Relaxed point defects in Ni3Si2 (Cmcm)

Each is one defect in a periodic cell, named by the atoms that it adds and removes. Nearby atoms may have rearranged, and its site needn't be the most stable one. Unless it was free, the lattice is the bulk crystal's, which may come from another functional.

One interstitial N atom (NNi48Si32), relaxed in PBEsol with the lattice free:
81
Lattice="-6.0377 -5.3818 -6.8851 6.0377 -5.3653 6.8719 -6.0377 -5.3653 6.872" pbc="T T T"
Si -4.572 -6.017 -5.21
Ni -3.996 -4.069 -3.937
Ni -6.037 -5.479 -3.523
Ni -3.947 -6.672 -3.071
Ni -2.382 -8.091 -1.758
Ni -2.184 -5.423 -1.783
Si -4.562 -4.797 -1.762
Ni -6.037 -9.405 -1.682
Si -6.037 -7.035 -1.738
Ni -3.958 -6.62 -0.447
Si -7.866 -8.992 -0.296
Si -4.208 -8.992 -0.296
Si -1.83 -3.698 -0.321
Si -1.847 -7.094 0.232
Ni -9.978 -9.493 0.362
Ni -2.096 -9.493 0.362
Ni -6.037 -7.842 0.438
Ni -3.969 -4.073 0.384
Ni 0.001 -2.503 0.383
Ni 0.001 -6.54 1.458
Si 0.001 -4.339 1.647
Ni -6.037 -11.972 1.725
Si -1.464 -11.383 1.662
Ni -8.215 -10.659 1.711
Ni -3.859 -10.659 1.711
Si -6.037 -9.725 1.714
Si 0.001 -9.09 1.689
Ni -8.432 -7.996 1.686
Ni -3.642 -7.996 1.686
Si -4.612 -5.964 1.692
Ni -2.232 -5.365 1.677
Ni -2.353 -2.687 1.687
Ni -2.041 -9.435 2.935
Ni -6.037 -7.857 2.99
Ni -3.963 -4.081 2.993
Ni 0.001 -2.552 3.006
Si -7.865 -12.443 3.106
Si -4.209 -12.443 3.106
Si -1.755 -7.097 3.117
Si 1.756 -7.097 3.117
Ni -6.037 -5.373 3.426
N 0.001 -6.78 3.533
Si -7.885 -9.012 3.694
Si -4.189 -9.012 3.694
Si -1.821 -3.737 3.686
Si 1.822 -3.737 3.686
Ni -6.037 -13.606 3.84
Ni -2.089 -12.037 3.801
Ni -3.896 -6.608 3.813
Ni 0.001 -8.63 4.122
Ni -3.655 -13.456 5.114
Si -6.037 -11.736 5.115
Ni -3.852 -10.788 5.089
Si -1.474 -10.162 5.109
Ni -6.037 -9.482 5.102
Ni -2.387 -8.099 5.116
Ni 2.388 -8.099 5.116
Si -6.037 -7.044 5.118
Si -4.603 -4.746 5.129
Si 0.001 -6.241 5.241
Ni -2.201 -5.373 5.241
Ni 2.202 -5.373 5.241
Ni -6.037 -13.618 6.404
Ni -2.078 -11.985 6.425
Ni -3.973 -6.664 6.409
Ni 3.975 -6.664 6.409
Ni 0.001 -8.137 6.504
Si -4.206 -9.063 6.551
Ni 0.001 -10.706 6.84
Ni -6.037 -5.371 6.857
Si -4.189 -12.459 7.104
Si -1.851 -7.037 7.151
Si 1.853 -7.037 7.151
Ni -2.067 -9.438 7.256
Ni -3.805 -10.73 8.549
Si -1.424 -11.329 8.564
Si 0.001 -9.038 8.583
Ni -3.683 -8.052 8.559
Ni -2.073 -9.446 9.865
Ni -2.14 -11.973 10.685
Si -1.433 -10.111 12.001
